Relaxed structures: Fd-3m LuIr2(111) on P63/mmc BN(0001)

3 cells of LuIr2(111) on 13 of BN(0001), with [1-21] along [7-5-20]; the film is strained by −0.9% and −0.9% in the plane and +0.9% along its normal. The learned potential PET-MAD placed the film on the substrate, for up to three pairs of terminations. DFT then relaxed up to 6 Å on each side of the interface, with the rest of the substrate held and the rest of the film rigid, and the same atoms of each slab alone.

The interface (78 B, 36 Ir, 18 Lu and 78 N atoms), relaxed in r2SCAN+rVV10:
210
Lattice="-2.5023 8.6682 0 -6.2557 -6.5011 0 0 0 44.8" pbc="T T F"
B -6.239 -5.056 6.803
N -6.239 -3.612 6.803
N -3.737 -3.611 6.803
B -4.988 -2.889 6.803
N -7.49 -1.444 6.803
N -4.988 -1.444 6.803
N -2.486 -1.444 6.803
B -6.239 -0.722 6.803
B -3.737 -0.722 6.803
B -1.234 -0.722 6.803
N -6.239 0.723 6.803
N -3.737 0.723 6.803
N -1.235 0.723 6.803
B -7.49 1.445 6.803
B -4.988 1.445 6.803
B -2.486 1.445 6.803
N -7.49 2.89 6.803
N -4.988 2.89 6.803
N -2.486 2.89 6.803
B -6.239 3.612 6.803
B -3.737 3.612 6.803
B -1.235 3.612 6.803
N -3.737 5.057 6.803
B -4.988 5.779 6.803
B -2.486 5.779 6.803
N -2.486 7.224 6.803
N -6.266 -5.066 10.126
B -6.265 -3.621 10.126
B -3.763 -3.621 10.126
N -5.014 -2.898 10.126
B -7.516 -1.454 10.126
B -5.014 -1.454 10.126
B -2.512 -1.454 10.126
N -6.266 -0.732 10.126
N -3.763 -0.732 10.126
N -1.261 -0.732 10.126
B -6.265 0.713 10.126
B -3.763 0.713 10.126
B -1.261 0.713 10.126
N -7.517 1.436 10.126
N -5.014 1.436 10.126
N -2.512 1.436 10.126
B -7.516 2.88 10.126
B -5.014 2.88 10.126
B -2.512 2.88 10.126
N -6.266 3.603 10.126
N -3.763 3.603 10.126
N -1.261 3.603 10.126
B -3.763 5.047 10.126
N -5.014 5.77 10.126
N -2.512 5.77 10.126
B -2.512 7.214 10.126
B -6.256 -5.056 13.495
N -6.256 -3.612 13.495
N -3.753 -3.612 13.495
B -5.005 -2.889 13.495
N -7.507 -1.445 13.495
N -5.005 -1.445 13.495
N -2.502 -1.445 13.495
B -6.256 -0.722 13.495
B -3.753 -0.722 13.495
B -1.251 -0.722 13.495
N -6.256 0.722 13.495
N -3.753 0.722 13.495
N -1.251 0.722 13.495
B -7.507 1.445 13.495
B -5.005 1.445 13.495
B -2.502 1.445 13.495
N -7.507 2.889 13.495
N -5.005 2.889 13.495
N -2.502 2.889 13.495
B -6.256 3.612 13.495
B -3.753 3.612 13.495
B -1.251 3.612 13.495
N -3.753 5.056 13.495
B -5.005 5.779 13.495
B -2.502 5.779 13.495
N -2.502 7.223 13.495
N -6.256 -5.056 16.731
B -6.256 -3.612 16.731
B -3.753 -3.612 16.731
N -5.005 -2.889 16.731
B -7.507 -1.445 16.731
B -5.005 -1.445 16.731
B -2.502 -1.445 16.731
N -6.256 -0.722 16.731
N -3.753 -0.722 16.731
N -1.251 -0.722 16.731
B -6.256 0.722 16.731
B -3.753 0.722 16.731
B -1.251 0.722 16.731
N -7.507 1.445 16.731
N -5.005 1.445 16.731
N -2.502 1.445 16.731
B -7.507 2.889 16.731
B -5.005 2.889 16.731
B -2.502 2.889 16.731
N -6.256 3.612 16.731
N -3.753 3.612 16.731
N -1.251 3.612 16.731
B -3.753 5.056 16.731
N -5.005 5.779 16.731
N -2.502 5.779 16.731
B -2.502 7.223 16.731
B -6.246 -5.065 20.047
N -6.246 -3.62 20.046
N -3.744 -3.62 20.048
B -4.995 -2.898 20.042
N -7.498 -1.453 20.047
N -4.995 -1.454 20.044
N -2.492 -1.454 20.036
B -6.246 -0.731 20.047
B -3.744 -0.732 20.043
B -1.242 -0.73 20.043
N -3.744 0.713 20.049
N -1.241 0.714 20.044
B -7.496 1.436 20.049
B -4.995 1.436 20.049
B -2.492 1.436 20.043
N -7.497 2.881 20.05
N -4.995 2.881 20.05
N -2.493 2.881 20.046
B -6.246 3.603 20.049
B -3.744 3.603 20.047
B -1.241 3.603 20.049
N -3.743 5.047 20.044
B -4.994 5.77 20.043
B -2.493 5.77 20.043
N -2.492 7.215 20.048
N -6.246 0.714 20.05
B -6.274 -3.638 23.349
B -3.746 -3.635 23.285
B -2.508 -1.466 23.283
N -3.76 -0.746 23.259
N -1.258 -0.742 23.261
B -3.766 0.69 23.287
N -1.255 3.589 23.259
N -5.007 5.757 23.258
B -2.514 7.213 23.291
N -6.259 -5.079 23.353
N -5.006 -2.916 23.413
B -7.502 -1.477 23.35
B -5.009 -1.459 23.368
N -6.261 -0.744 23.354
B -6.257 0.698 23.4
B -1.25 0.696 23.37
N -7.515 1.416 23.377
N -5.002 1.423 23.371
N -2.512 1.423 23.418
B -7.516 2.865 23.401
B -5.009 2.872 23.399
B -2.503 2.882 23.35
N -6.264 3.595 23.375
N -3.758 3.59 23.352
B -3.766 5.032 23.37
N -2.504 5.761 23.416
Lu -4.59 -3.656 25.974
Lu -3.333 1.438 25.979
Lu -2.046 6.466 25.974
Ir -6.501 -1.832 27.298
Ir -3.948 -1.157 27.296
Ir -1.5 -0.38 27.293
Ir -5.818 0.728 27.302
Ir -0.797 2.175 27.289
Ir -7.696 2.468 27.31
Ir -5.248 3.222 27.304
Ir -2.695 3.903 27.3
Ir -4.548 5.786 27.285
Lu -4.585 -3.637 29.014
Lu -3.337 1.418 29.016
Lu -2.087 6.478 29.015
Ir -5.421 -0.748 29.396
Ir -0.425 0.698 29.395
Ir -4.173 4.316 29.394
Lu -2.509 -1.469 29.999
Lu -6.263 2.144 30.009
Lu -1.258 3.589 30.001
Ir -5.642 -4.718 31.574
Ir -5.012 -2.191 31.568
Ir -6.893 -0.385 31.575
Ir -4.391 0.338 31.574
Ir -1.888 1.06 31.575
Ir -3.761 2.866 31.568
Ir -5.641 4.672 31.575
Ir -3.14 5.394 31.574
Ir -2.51 7.922 31.568
Lu -2.509 -1.464 33.21
Lu -6.262 2.147 33.21
Lu -1.258 3.592 33.21
Ir -4.597 -3.636 33.734
Ir -3.345 1.42 33.734
Ir -2.094 6.477 33.734
Lu -5.43 -0.744 34.281
Lu -0.425 0.7 34.281
Lu -4.178 4.312 34.281
Ir -6.058 -3.274 35.889
Ir -3.548 -2.548 35.87
Ir -2.925 -0.032 35.877
Ir -7.301 1.064 35.87
Ir -4.807 1.782 35.889
Ir -2.296 2.508 35.87
Ir -6.679 3.58 35.877
Ir -1.674 5.025 35.877
Ir -3.556 6.839 35.889
Lu -5.426 -0.747 37.514
Lu -0.422 0.698 37.514
Lu -4.175 4.31 37.514
Ir -2.51 -1.477 37.982
Ir -6.263 2.134 37.982
Ir -1.259 3.579 37.982

The strained slab of Fd-3m LuIr2(111) alone (36 Ir and 18 Lu atoms), relaxed in r2SCAN+rVV10:
54
Lattice="-2.5023 8.6682 0 -6.2557 -6.5011 0 0 0 25.6" pbc="T T F"
Lu -4.562 -3.647 6.816
Lu -3.311 1.41 6.816
Lu -2.06 6.466 6.816
Ir -3.941 -1.12 8.14
Ir -7.694 2.491 8.14
Ir -2.69 3.936 8.14
Ir -6.479 -1.853 8.158
Ir -1.474 -0.408 8.158
Ir -5.832 0.725 8.152
Ir -0.827 2.169 8.152
Ir -5.228 3.204 8.158
Ir -4.58 5.781 8.152
Lu -4.579 -3.638 9.861
Lu -3.328 1.419 9.861
Lu -2.077 6.475 9.861
Ir -5.415 -0.747 10.243
Ir -0.411 0.698 10.243
Ir -4.165 4.309 10.243
Lu -2.501 -1.468 10.849
Lu -6.255 2.143 10.849
Lu -1.25 3.588 10.848
Ir -5.631 -4.718 12.421
Ir -5.001 -2.19 12.415
Ir -6.882 -0.384 12.422
Ir -4.38 0.339 12.421
Ir -1.877 1.06 12.422
Ir -3.75 2.867 12.415
Ir -5.631 4.672 12.422
Ir -3.129 5.395 12.421
Ir -2.499 7.923 12.415
Lu -2.498 -1.464 14.057
Lu -6.251 2.148 14.057
Lu -1.247 3.593 14.057
Ir -4.586 -3.636 14.581
Ir -3.334 1.421 14.581
Ir -2.083 6.477 14.581
Lu -5.419 -0.744 15.129
Lu -0.414 0.701 15.129
Lu -4.167 4.313 15.129
Ir -6.047 -3.273 16.736
Ir -3.537 -2.548 16.717
Ir -2.914 -0.031 16.725
Ir -7.29 1.064 16.717
Ir -4.796 1.783 16.736
Ir -2.285 2.509 16.717
Ir -6.668 3.581 16.725
Ir -1.663 5.026 16.725
Ir -3.545 6.839 16.736
Lu -5.415 -0.746 18.362
Lu -0.411 0.699 18.362
Lu -4.164 4.311 18.362
Ir -2.499 -1.477 18.829
Ir -6.252 2.135 18.829
Ir -1.248 3.58 18.829

The interface (78 B, 36 Ir, 18 Lu and 78 N atoms), relaxed in r2SCAN+rVV10:
210
Lattice="-2.5023 8.6682 0 -6.2557 -6.5011 0 0 0 44.8" pbc="T T F"
B -6.239 -5.056 6.936
N -6.239 -3.612 6.935
N -3.737 -3.611 6.935
B -4.988 -2.889 6.936
N -7.49 -1.444 6.935
N -4.988 -1.444 6.935
N -2.486 -1.444 6.935
B -6.239 -0.722 6.936
B -3.737 -0.722 6.936
B -1.234 -0.722 6.936
N -6.239 0.723 6.935
N -3.737 0.723 6.935
N -1.235 0.723 6.935
B -7.49 1.445 6.936
B -4.988 1.445 6.936
B -2.486 1.445 6.936
N -7.49 2.89 6.935
N -4.988 2.89 6.935
N -2.486 2.89 6.935
B -6.239 3.612 6.936
B -3.737 3.612 6.936
B -1.235 3.612 6.936
N -3.737 5.057 6.935
B -4.988 5.779 6.936
B -2.486 5.779 6.936
N -2.486 7.224 6.935
N -6.266 -5.066 10.259
B -6.265 -3.621 10.259
B -3.763 -3.621 10.259
N -5.014 -2.898 10.259
B -7.516 -1.454 10.259
B -5.014 -1.454 10.259
B -2.512 -1.454 10.259
N -6.266 -0.732 10.259
N -3.763 -0.732 10.259
N -1.261 -0.732 10.259
B -6.265 0.713 10.259
B -3.763 0.713 10.259
B -1.261 0.713 10.259
N -7.517 1.436 10.259
N -5.014 1.436 10.259
N -2.512 1.436 10.259
B -7.516 2.88 10.259
B -5.014 2.88 10.259
B -2.512 2.88 10.259
N -6.266 3.603 10.259
N -3.763 3.603 10.259
N -1.261 3.603 10.259
B -3.763 5.047 10.259
N -5.014 5.77 10.259
N -2.512 5.77 10.259
B -2.512 7.214 10.259
B -6.256 -5.056 13.627
N -6.256 -3.612 13.627
N -3.753 -3.612 13.627
B -5.005 -2.889 13.627
N -7.507 -1.445 13.627
N -5.005 -1.445 13.627
N -2.502 -1.445 13.627
B -6.256 -0.722 13.627
B -3.753 -0.722 13.627
B -1.251 -0.722 13.627
N -6.256 0.722 13.627
N -3.753 0.722 13.627
N -1.251 0.722 13.627
B -7.507 1.445 13.627
B -5.005 1.445 13.627
B -2.502 1.445 13.627
N -7.507 2.889 13.627
N -5.005 2.889 13.627
N -2.502 2.889 13.627
B -6.256 3.612 13.627
B -3.753 3.612 13.627
B -1.251 3.612 13.627
N -3.753 5.056 13.627
B -5.005 5.779 13.627
B -2.502 5.779 13.627
N -2.502 7.223 13.627
N -6.256 -5.056 16.863
B -6.256 -3.612 16.863
B -3.753 -3.612 16.863
N -5.005 -2.889 16.863
B -7.507 -1.445 16.863
B -5.005 -1.445 16.863
B -2.502 -1.445 16.863
N -6.256 -0.722 16.863
N -3.753 -0.722 16.863
N -1.251 -0.722 16.863
B -6.256 0.722 16.863
B -3.753 0.722 16.863
B -1.251 0.722 16.863
N -7.507 1.445 16.863
N -5.005 1.445 16.863
N -2.502 1.445 16.863
B -7.507 2.889 16.863
B -5.005 2.889 16.863
B -2.502 2.889 16.863
N -6.256 3.612 16.863
N -3.753 3.612 16.863
N -1.251 3.612 16.863
B -3.753 5.056 16.863
N -5.005 5.779 16.863
N -2.502 5.779 16.863
B -2.502 7.223 16.863
B -6.248 -5.048 20.184
N -6.247 -3.603 20.185
N -3.746 -3.602 20.182
B -4.997 -2.88 20.183
N -7.498 -1.436 20.183
N -4.997 -1.435 20.182
N -2.496 -1.435 20.181
B -6.248 -0.711 20.183
B -3.746 -0.712 20.181
B -1.244 -0.714 20.182
N -6.247 0.733 20.184
N -3.745 0.733 20.183
N -1.243 0.731 20.185
B -7.5 1.454 20.184
B -4.996 1.456 20.183
B -2.494 1.454 20.183
N -7.499 2.899 20.184
N -4.996 2.9 20.182
N -2.494 2.899 20.184
B -6.248 3.622 20.184
B -3.745 3.621 20.183
B -1.243 3.621 20.183
N -3.745 5.066 20.181
B -4.997 5.788 20.181
B -2.494 5.787 20.182
N -2.495 7.232 20.183
N -6.245 -5.04 23.511
B -6.245 -3.594 23.503
B -3.745 -3.595 23.475
N -4.996 -2.873 23.481
B -7.498 -1.428 23.482
B -4.994 -1.43 23.473
B -2.491 -1.428 23.472
N -6.246 -0.707 23.474
N -3.744 -0.708 23.453
N -1.24 -0.707 23.489
B -6.245 0.738 23.483
B -3.744 0.736 23.479
B -1.241 0.736 23.508
N -7.496 1.461 23.488
N -4.994 1.46 23.474
N -2.493 1.459 23.495
B -7.494 2.906 23.497
B -4.993 2.905 23.476
B -2.494 2.905 23.494
N -6.244 3.628 23.47
N -3.744 3.628 23.472
N -1.243 3.627 23.492
B -3.743 5.072 23.469
N -4.995 5.795 23.458
N -2.492 5.796 23.462
B -2.493 7.24 23.486
Ir -6.166 -4.916 26.759
Ir -3.047 -1.683 26.8
Ir -7.395 -0.567 26.8
Ir -4.92 0.156 26.78
Ir -2.412 0.898 26.777
Ir -6.808 1.925 26.786
Ir -1.767 3.387 26.78
Ir -6.158 4.508 26.796
Ir -3.67 5.209 26.78
Lu -5.553 -2.381 28.022
Lu -4.308 2.687 28.008
Lu -3.063 7.735 28.01
Ir -3.457 -0.202 28.893
Ir -7.231 3.4 28.891
Ir -2.218 4.837 28.895
Lu -6.391 0.514 29.34
Lu -1.388 1.957 29.331
Lu -5.14 5.569 29.344
Ir -5.15 -3.804 30.981
Ir -6.995 -2.021 30.977
Ir -4.53 -1.306 30.977
Ir -1.991 -0.577 30.982
Ir -3.898 1.254 30.983
Ir -8.284 2.304 30.981
Ir -5.744 3.035 30.97
Ir -3.28 3.749 30.982
Ir -2.645 6.31 30.979
Lu -6.396 0.511 32.609
Lu -1.392 1.955 32.609
Lu -5.145 5.567 32.609
Ir -5.56 -2.377 33.167
Ir -4.309 2.68 33.167
Ir -3.058 7.736 33.167
Lu -3.476 -0.212 33.626
Lu -7.23 3.399 33.626
Lu -2.225 4.844 33.626
Ir -6.61 -3.481 35.3
Ir -4.081 -2.745 35.307
Ir -5.982 -0.924 35.318
Ir -0.977 0.52 35.318
Ir -7.835 0.867 35.307
Ir -5.359 1.575 35.3
Ir -2.83 2.312 35.307
Ir -4.731 4.132 35.318
Ir -4.107 6.631 35.3
Lu -3.476 -0.213 36.778
Lu -7.229 3.399 36.778
Lu -2.225 4.843 36.778
Ir -6.394 0.512 37.537
Ir -1.389 1.956 37.537
Ir -5.143 5.568 37.537
Lu -5.565 -2.379 37.893
Lu -4.314 2.678 37.893
Lu -3.063 7.734 37.893

The strained slab of Fd-3m LuIr2(111) alone (36 Ir and 18 Lu atoms), relaxed in r2SCAN+rVV10:
54
Lattice="-2.5023 8.6682 0 -6.2557 -6.5011 0 0 0 25.6" pbc="T T F"
Ir -6.164 -4.908 7.225
Ir -3.037 -1.684 7.244
Ir -7.405 -0.553 7.241
Ir -4.913 0.148 7.225
Ir -2.4 0.891 7.241
Ir -6.79 1.928 7.244
Ir -1.786 3.373 7.244
Ir -6.154 4.503 7.241
Ir -3.662 5.205 7.225
Lu -5.556 -2.376 8.463
Lu -4.304 2.681 8.463
Lu -3.053 7.737 8.463
Ir -3.462 -0.209 9.345
Ir -7.216 3.403 9.345
Ir -2.211 4.848 9.345
Lu -6.388 0.513 9.792
Lu -1.383 1.958 9.792
Lu -5.136 5.57 9.792
Ir -5.146 -3.801 11.433
Ir -6.992 -2.02 11.429
Ir -4.528 -1.305 11.433
Ir -1.988 -0.575 11.429
Ir -3.894 1.256 11.433
Ir -8.281 2.307 11.433
Ir -5.741 3.036 11.429
Ir -3.277 3.752 11.433
Ir -2.643 6.312 11.433
Lu -6.394 0.513 13.063
Lu -1.389 1.957 13.063
Lu -5.143 5.569 13.063
Ir -5.557 -2.375 13.62
Ir -4.306 2.682 13.62
Ir -3.055 7.738 13.62
Lu -3.474 -0.21 14.079
Lu -7.227 3.401 14.079
Lu -2.222 4.846 14.079
Ir -6.607 -3.479 15.754
Ir -4.079 -2.743 15.76
Ir -5.979 -0.922 15.771
Ir -0.975 0.522 15.771
Ir -7.832 0.869 15.76
Ir -5.356 1.577 15.754
Ir -2.828 2.314 15.76
Ir -4.728 4.134 15.771
Ir -4.105 6.634 15.754
Lu -3.473 -0.211 17.232
Lu -7.227 3.401 17.232
Lu -2.222 4.845 17.232
Ir -6.391 0.514 17.991
Ir -1.387 1.958 17.991
Ir -5.14 5.57 17.991
Lu -5.563 -2.377 18.346
Lu -4.312 2.68 18.346
Lu -3.061 7.736 18.346

The interface (78 B, 36 Ir, 18 Lu and 78 N atoms), relaxed in r2SCAN+rVV10:
210
Lattice="-2.5023 8.6682 0 -6.2557 -6.5011 0 0 0 43.2" pbc="T T F"
B -6.239 -5.056 6.535
N -6.239 -3.612 6.534
N -3.737 -3.611 6.534
B -4.988 -2.889 6.535
N -7.49 -1.444 6.534
N -4.988 -1.444 6.534
N -2.486 -1.444 6.534
B -6.239 -0.722 6.535
B -3.737 -0.722 6.535
B -1.234 -0.722 6.535
N -6.239 0.723 6.534
N -3.737 0.723 6.534
N -1.235 0.723 6.534
B -7.49 1.445 6.535
B -4.988 1.445 6.535
B -2.486 1.445 6.535
N -7.49 2.89 6.534
N -4.988 2.89 6.534
N -2.486 2.89 6.534
B -6.239 3.612 6.535
B -3.737 3.612 6.535
B -1.235 3.612 6.535
N -3.737 5.057 6.534
B -4.988 5.779 6.535
B -2.486 5.779 6.535
N -2.486 7.224 6.534
N -6.266 -5.066 9.858
B -6.265 -3.621 9.858
B -3.763 -3.621 9.858
N -5.014 -2.898 9.858
B -7.516 -1.454 9.858
B -5.014 -1.454 9.858
B -2.512 -1.454 9.858
N -6.266 -0.732 9.858
N -3.763 -0.732 9.858
N -1.261 -0.732 9.858
B -6.265 0.713 9.858
B -3.763 0.713 9.858
B -1.261 0.713 9.858
N -7.517 1.436 9.858
N -5.014 1.436 9.858
N -2.512 1.436 9.858
B -7.516 2.88 9.858
B -5.014 2.88 9.858
B -2.512 2.88 9.858
N -6.266 3.603 9.858
N -3.763 3.603 9.858
N -1.261 3.603 9.858
B -3.763 5.047 9.858
N -5.014 5.77 9.858
N -2.512 5.77 9.858
B -2.512 7.214 9.858
B -6.256 -5.056 13.226
N -6.256 -3.612 13.226
N -3.753 -3.612 13.226
B -5.005 -2.889 13.226
N -7.507 -1.445 13.226
N -5.005 -1.445 13.226
N -2.502 -1.445 13.226
B -6.256 -0.722 13.226
B -3.753 -0.722 13.226
B -1.251 -0.722 13.226
N -6.256 0.722 13.226
N -3.753 0.722 13.226
N -1.251 0.722 13.226
B -7.507 1.445 13.226
B -5.005 1.445 13.226
B -2.502 1.445 13.226
N -7.507 2.889 13.226
N -5.005 2.889 13.226
N -2.502 2.889 13.226
B -6.256 3.612 13.226
B -3.753 3.612 13.226
B -1.251 3.612 13.226
N -3.753 5.056 13.226
B -5.005 5.779 13.226
B -2.502 5.779 13.226
N -2.502 7.223 13.226
N -6.256 -5.056 16.462
B -6.256 -3.612 16.462
B -3.753 -3.612 16.462
N -5.005 -2.889 16.462
B -7.507 -1.445 16.462
B -5.005 -1.445 16.462
B -2.502 -1.445 16.462
N -6.256 -0.722 16.462
N -3.753 -0.722 16.462
N -1.251 -0.722 16.462
B -6.256 0.722 16.462
B -3.753 0.722 16.462
B -1.251 0.722 16.462
N -7.507 1.445 16.462
N -5.005 1.445 16.462
N -2.502 1.445 16.462
B -7.507 2.889 16.462
B -5.005 2.889 16.462
B -2.502 2.889 16.462
N -6.256 3.612 16.462
N -3.753 3.612 16.462
N -1.251 3.612 16.462
B -3.753 5.056 16.462
N -5.005 5.779 16.462
N -2.502 5.779 16.462
B -2.502 7.223 16.462
B -6.261 -5.056 19.748
N -6.254 -3.611 19.745
N -3.751 -3.615 19.739
B -5.002 -2.892 19.729
N -7.51 -1.448 19.721
N -5.011 -1.448 19.713
N -2.503 -1.441 19.725
B -6.261 -0.723 19.715
B -3.758 -0.726 19.717
B -1.25 -0.725 19.738
N -6.257 0.723 19.712
N -3.751 0.719 19.715
N -1.255 0.72 19.747
B -7.508 1.445 19.729
B -5.004 1.442 19.716
B -2.503 1.446 19.731
N -7.512 2.89 19.746
N -5.008 2.887 19.722
N -2.506 2.891 19.738
B -6.259 3.608 19.736
B -3.759 3.613 19.73
B -1.253 3.609 19.735
N -3.757 5.056 19.727
B -5.005 5.782 19.732
B -2.506 5.775 19.73
N -2.501 7.221 19.738
N -6.272 -0.717 22.78
N -3.758 -0.727 22.8
N -5.008 1.457 22.795
B -3.741 -3.614 22.934
B -7.525 -1.432 22.936
B -5.018 -1.43 22.869
B -6.253 0.725 22.871
B -3.77 0.717 22.876
B -5 2.9 22.947
B -2.517 2.911 22.931
B -2.526 7.213 22.929
N -5.006 -2.88 23.042
B -2.513 -1.454 22.96
N -1.261 -0.726 23.046
N -7.514 1.439 23.043
N -6.257 3.617 23.023
N -1.266 3.622 23.013
N -2.523 1.451 23.056
N -3.754 3.594 23.092
N -5.037 5.788 23.097
N -2.494 5.799 23.085
B -6.274 -3.593 23.22
B -7.499 2.894 23.242
N -6.264 -5.049 23.291
B -1.269 0.713 23.267
B -3.76 5.061 23.596
Lu -4.145 -2.846 25.449
Lu -7.971 0.658 25.436
Lu -3.044 2.204 25.433
Ir -6.285 -5.064 25.598
Ir -5.044 -0.01 25.829
Ir -3.769 5.053 25.832
Lu -7.129 -2.199 26.605
Lu -2.095 -0.691 26.614
Lu -5.926 2.911 26.621
Ir -5.274 -3.971 27.938
Ir -1.512 1.804 27.88
Ir -8.382 2.192 27.943
Ir -4.626 -1.414 28.041
Ir -6.496 0.352 28.006
Ir -4.023 1.077 28.039
Ir -5.245 5.401 28.04
Ir -3.364 3.647 28.072
Ir -2.782 6.148 28.058
Lu -7.124 -2.167 29.742
Lu -2.107 -0.732 29.749
Lu -5.859 2.89 29.746
Ir -4.24 -2.912 30.129
Ir -7.94 0.766 30.133
Ir -2.906 2.133 30.13
Lu -6.276 -5.059 30.731
Lu -5.025 -0.003 30.731
Lu -3.773 5.053 30.731
Ir -5.645 -2.543 32.345
Ir -3.159 -1.821 32.346
Ir -7.528 -0.723 32.334
Ir -2.523 0.722 32.334
Ir -6.913 1.791 32.346
Ir -4.394 2.514 32.345
Ir -1.908 3.235 32.346
Ir -6.277 4.334 32.334
Ir -3.143 7.57 32.345
Lu -6.274 -5.061 33.958
Lu -5.022 -0.005 33.958
Lu -3.771 5.051 33.958
Ir -7.113 -2.175 34.441
Ir -2.109 -0.73 34.441
Ir -5.862 2.881 34.441
Lu -4.189 -2.895 35.224
Lu -7.942 0.716 35.224
Lu -2.937 2.161 35.224
Ir -6.678 -3.644 36.531
Ir -6.045 -1.071 36.529
Ir -3.586 -0.362 36.542
Ir -1.041 0.373 36.529
Ir -5.427 1.412 36.531
Ir -7.339 3.25 36.542
Ir -4.794 3.985 36.529
Ir -2.335 4.695 36.542
Ir -4.176 6.468 36.531

The strained slab of Fd-3m LuIr2(111) alone (36 Ir and 18 Lu atoms), relaxed in r2SCAN+rVV10:
54
Lattice="-2.5023 8.6682 0 -6.2557 -6.5011 0 0 0 25.6" pbc="T T F"
Lu -4.229 -2.878 7.222
Lu -7.981 0.733 7.222
Lu -2.977 2.179 7.222
Ir -6.327 -5.042 7.616
Ir -5.076 0.015 7.616
Ir -3.826 5.072 7.616
Lu -7.132 -2.161 8.39
Lu -2.127 -0.716 8.389
Lu -5.881 2.896 8.39
Ir -5.255 -3.979 9.804
Ir -4.621 -1.427 9.803
Ir -4.004 1.077 9.805
Ir -8.375 2.185 9.805
Ir -3.37 3.629 9.803
Ir -2.753 6.133 9.804
Ir -6.473 0.357 9.858
Ir -1.469 1.802 9.859
Ir -5.222 5.413 9.86
Lu -7.13 -2.162 11.542
Lu -2.126 -0.718 11.542
Lu -5.879 2.894 11.542
Ir -4.225 -2.88 11.949
Ir -7.979 0.731 11.949
Ir -2.973 2.177 11.949
Lu -6.3 -5.049 12.544
Lu -5.049 0.007 12.544
Lu -3.798 5.064 12.544
Ir -7.552 -0.713 14.148
Ir -2.547 0.732 14.148
Ir -6.301 4.344 14.148
Ir -5.669 -2.533 14.158
Ir -3.183 -1.811 14.159
Ir -6.937 1.801 14.159
Ir -4.418 2.524 14.158
Ir -1.932 3.245 14.159
Ir -3.167 7.58 14.158
Lu -6.298 -5.051 15.771
Lu -5.047 0.005 15.771
Lu -3.796 5.062 15.771
Ir -7.138 -2.165 16.254
Ir -2.133 -0.72 16.254
Ir -5.887 2.891 16.254
Lu -4.213 -2.885 17.037
Lu -7.966 0.727 17.037
Lu -2.962 2.171 17.037
Ir -6.703 -3.634 18.345
Ir -6.07 -1.061 18.342
Ir -1.065 0.384 18.342
Ir -5.452 1.422 18.345
Ir -4.819 3.995 18.342
Ir -4.201 6.479 18.345
Ir -3.61 -0.352 18.355
Ir -7.364 3.26 18.355
Ir -2.359 4.705 18.355
